Relaxed structures from a DFT study of an N vacancy near the interface of Si3N4 on the polar faces of GaN

They can include metastable forms and reference structures, such as a clean host or a free molecule. Learned potentials proposed many of the starting structures, and made any amorphous part.

A reaction's end (Ga75H22N145Si50, charge +2), relaxed in HSE06:
292
Lattice="11.4786 0 0 -0.4415 11.4701 0 -0.2932 -0.2245 23.9293" pbc="T T T"
H 7.256 10.288 0.03
N 10.16 1.229 0.449
N 0.029 6.628 0.542
N 9.184 4.404 0.688
N 6.995 1.964 0.827
N 3.841 2.712 0.84
N 0.762 3.565 0.838
N 6.131 4.98 0.765
N 2.167 8.856 0.844
N 10.539 9.633 0.798
N 4.305 11.086 0.779
N 1.687 0.43 0.868
N 3.057 5.776 0.897
N 8.307 7.355 0.938
N 5.268 8.077 0.909
N 7.42 10.398 1.018
Ga 8.741 2.499 1.251
Ga 9.232 10.97 1.322
Ga 6.531 0.266 1.448
Ga 0.404 1.68 1.358
Ga 5.691 3.173 1.409
Ga 10.952 4.874 1.416
Ga 4.756 6.26 1.419
Ga 1.779 7.029 1.367
Ga 10.135 7.838 1.354
Ga 0.841 10.18 1.395
Ga 3.378 0.899 1.453
Ga 2.582 4.079 1.465
Ga 7.846 5.559 1.459
Ga 3.918 9.336 1.497
Ga 7.001 8.611 1.57
N 0.356 1.741 3.341
N 8.8 2.506 3.278
N 10.967 4.833 3.344
N 10.105 7.844 3.325
N 9.221 10.935 3.31
N 6.536 0.191 3.409
N 3.478 0.946 3.408
N 5.655 3.261 3.376
N 2.571 3.997 3.412
N 7.877 5.549 3.388
N 4.819 6.315 3.398
N 1.689 7.089 3.362
N 3.912 9.361 3.421
N 0.814 10.12 3.374
N 7.005 8.61 3.48
Ga 7.015 1.994 3.945
Ga 1.684 0.451 3.975
Ga 10.094 1.236 3.986
Ga 3.903 2.732 4.021
Ga 0.803 3.508 3.99
Ga 9.213 4.267 3.98
Ga 6.105 5.027 4.02
Ga 3.023 5.804 3.969
Ga -0.053 6.601 4.018
Ga 8.353 7.331 4.018
Ga 2.123 8.86 4.019
Ga 10.531 9.643 3.978
Ga 7.458 10.425 4.007
Ga 5.23 8.082 4.059
Ga 4.346 11.156 4.052
N 7.01 1.984 5.931
N 9.215 4.277 5.948
N 3.02 5.803 5.948
N 1.69 0.454 5.961
N 10.097 1.222 5.958
N 3.905 2.74 5.98
N 0.81 3.509 5.954
N 6.121 5.031 5.976
N -0.07 6.586 5.98
N 8.343 7.342 5.979
N 5.23 8.094 6.008
N 2.132 8.873 5.976
N 10.529 9.639 5.954
N 7.456 10.409 5.974
N 4.345 11.158 6.004
Ga 6.56 0.209 6.584
Ga 3.448 0.964 6.609
Ga 0.385 1.729 6.609
Ga 8.765 2.487 6.571
Ga 5.676 3.237 6.579
Ga 2.58 4.02 6.583
Ga 10.986 4.785 6.579
Ga 7.886 5.552 6.56
Ga 4.78 6.293 6.584
Ga 1.715 7.085 6.583
Ga 10.098 7.875 6.604
Ga 7.005 8.623 6.569
Ga 3.893 9.373 6.601
Ga 0.813 10.151 6.609
Ga 9.221 10.913 6.596
N 8.764 2.493 8.536
N 5.673 3.233 8.544
N 11.003 4.79 8.544
N 7.884 5.57 8.539
N 4.784 6.28 8.545
N 1.715 7.089 8.538
N 6.553 0.194 8.56
N 3.453 0.963 8.576
N 0.397 1.723 8.593
N 2.583 4.014 8.552
N 10.087 7.899 8.605
N 6.997 8.624 8.558
N 3.891 9.357 8.553
N 0.818 10.145 8.596
N 9.222 10.911 8.568
Ga 9.226 4.284 9.096
Ga 6.114 5.008 9.137
Ga -0.047 6.593 9.123
Ga 8.32 7.349 9.119
Ga 5.21 8.072 9.112
Ga 10.099 1.228 9.178
Ga 6.998 1.977 9.175
Ga 3.901 2.746 9.202
Ga 0.845 3.505 9.222
Ga 3.006 5.791 9.18
Ga 2.134 8.86 9.211
Ga 7.456 10.42 9.161
Ga 4.325 11.142 9.162
Ga 1.716 0.442 9.27
Ga 10.55 9.694 9.271
N 9.229 4.341 11.031
N 10.078 1.239 11.124
N 6.147 4.983 11.107
N 3.001 5.793 11.136
N -0.062 6.637 11.057
N 5.268 8.024 11.066
N 4.299 11.085 11.108
N 7.008 1.949 11.152
N 3.909 2.758 11.166
N 0.84 3.523 11.225
N 2.163 8.83 11.181
N 7.463 10.369 11.156
N 1.738 0.43 11.264
N 10.566 9.763 11.321
Ga 7.07 8.535 11.501
Ga 10.993 4.855 11.645
Ga 6.489 0.142 11.717
Ga 8.786 2.544 11.681
Ga 7.89 5.542 11.655
Ga 4.779 6.234 11.69
Ga 3.953 9.283 11.729
Ga 3.513 0.965 11.849
Ga 0.366 1.711 11.844
Ga 5.674 3.194 11.779
Ga 1.703 7.053 11.817
Ga 10.24 7.953 11.773
Ga 2.608 4.038 11.921
Ga 9.141 11.019 11.885
Ga 0.977 10.127 12.02
H 6.841 7.042 13.083
H 3.819 1.125 13.443
H 0.212 1.511 13.384
N 6.121 -0.009 13.547
N 8.971 2.938 13.525
N 6.95 7.999 13.456
N 10.835 5.186 13.576
N 8.155 5.761 13.563
N 4.994 6.077 13.601
N 10.028 7.808 13.629
N 1.413 7.131 13.735
N 4.036 8.69 13.746
N 2.932 4.265 13.797
N 9.031 -0.003 13.941
N 5.573 3.127 13.858
H 0.016 4.515 14.008
N 1.55 9.818 13.961
H 6.536 3.371 14.105
Si 9.207 4.541 14.053
H 4.253 9.623 14.129
Si 8.487 7.359 14.191
Si -0.179 6.803 14.282
Si 5.351 7.579 14.256
Si 4.53 4.609 14.366
H 0.452 2.639 14.475
Si 2.36 8.351 14.5
H 9.331 10.988 14.507
Si 5.568 1.322 14.563
Si 6.965 11.225 14.639
Si 8.843 1.728 14.715
N 0.547 3.393 15.156
N 7.252 1.398 15.269
Si 2.169 3.898 15.279
Si 0.883 10.604 15.259
N 1.515 0.806 15.507
N 9.209 4.327 15.717
N 10.662 10.65 15.679
N 3.373 2.732 15.835
N 8.463 7.855 15.842
N 4.65 0.447 15.887
N 10.097 1.838 15.909
N 5.681 7.652 15.914
N 6.587 10.149 15.883
N -0.397 6.777 16.01
N 4.696 4.824 16.084
Si 10.612 3.457 16.179
N 2.8 8.039 16.17
Si -0.104 0.806 16.294
Si 3.017 1.173 16.281
H 9.03 5.1 16.343
N 1.942 5.249 16.399
Si 7.032 8.586 16.459
Si 9.812 7.581 16.913
Si 4.361 7.926 16.93
N 1.277 10.019 16.886
Si 5.265 10.858 16.913
Si 4.53 3.331 16.986
H 6.414 2.045 17.064
Si 3.436 5.384 17.209
Si 0.489 5.737 17.168
Si -0.372 10.2 17.304
N 4.237 9.575 17.52
N 11.058 4.212 17.613
Si 2.497 9.168 17.61
N 5.678 2.337 17.709
H 6.811 6.044 17.841
N 2.586 1.352 17.92
N 10.292 8.914 17.933
N -0.146 0.314 18.005
N 9.394 6.425 18.084
N 4.06 6.687 18.102
N 6.832 0.104 18.154
N 3.491 3.992 18.196
N 7.082 8.762 18.152
H 2.051 0.608 18.342
N 0.597 6.748 18.581
H 8.708 2.147 18.757
Si 7.926 5.984 18.803
Si 2.678 2.718 18.945
Si 7.362 10.361 18.881
N 9.653 2.205 19.117
Si 10.059 3.883 19.061
Si 5.884 1.27 19.152
N 8.358 4.422 19.342
N 2.103 8.843 19.33
Si 10.364 0.682 19.43
Si 10.565 6.507 19.38
N 8.974 10.671 19.491
Si 10.101 9.294 19.645
Si 6.5 8.117 19.73
Si 4.276 6.266 19.834
N 4.977 -0.084 19.948
Si 1.599 7.261 19.94
N 1.313 3.025 19.973
N 3.843 2.27 20.097
N 10.937 4.973 20.073
N 5.425 4.892 20.173
N 7.497 6.853 20.248
N 2.561 5.856 20.264
N 9.888 7.768 20.313
N 4.892 7.918 20.265
N 6.639 9.748 20.315
N 6.408 2.47 20.357
Si 7.114 4.037 20.443
N 2.139 0.316 20.499
Si 1.131 4.652 20.619
N -0.03 9.887 20.581
Si 1.716 10.061 20.578
Si 3.775 0.715 20.801
Si 4.903 3.351 20.759
Si 4.779 9.734 20.803
N 10.992 0.928 21.14
Si 1.133 1.594 21.059
H -0.386 10.7 21.1
N 0.69 7.356 21.542
Si 8.691 7.365 21.475
H 0.145 8.216 21.495
N 3.138 9.884 21.665
Si 7.261 10.088 21.918
N 8.37 0.273 22.15
N 7.363 4.296 22.176
N 0.774 4.825 22.324
N 8.197 8.736 22.321
N 4.517 3.622 22.412
N 9.545 6.02 22.36
N 5.529 10.14 22.398
H 7.565 0.822 22.468
N 4.073 0.931 22.474
Si 9.806 1.251 22.511
N 1.676 2.296 22.541
N 10.122 3.026 22.526
H 5.485 6.11 22.562
Si -0.169 6.228 22.646
Si 8.969 4.389 22.841
Si 5.785 4.714 22.942
Si 3.427 2.397 23.048
Si 0.379 3.347 23.045
Si 4.053 10.822 22.959
H 10.177 9.393 23.709
H 5.017 7.906 23.821
H 1.93 8.634 23.754
H 7.961 7.289 23.858
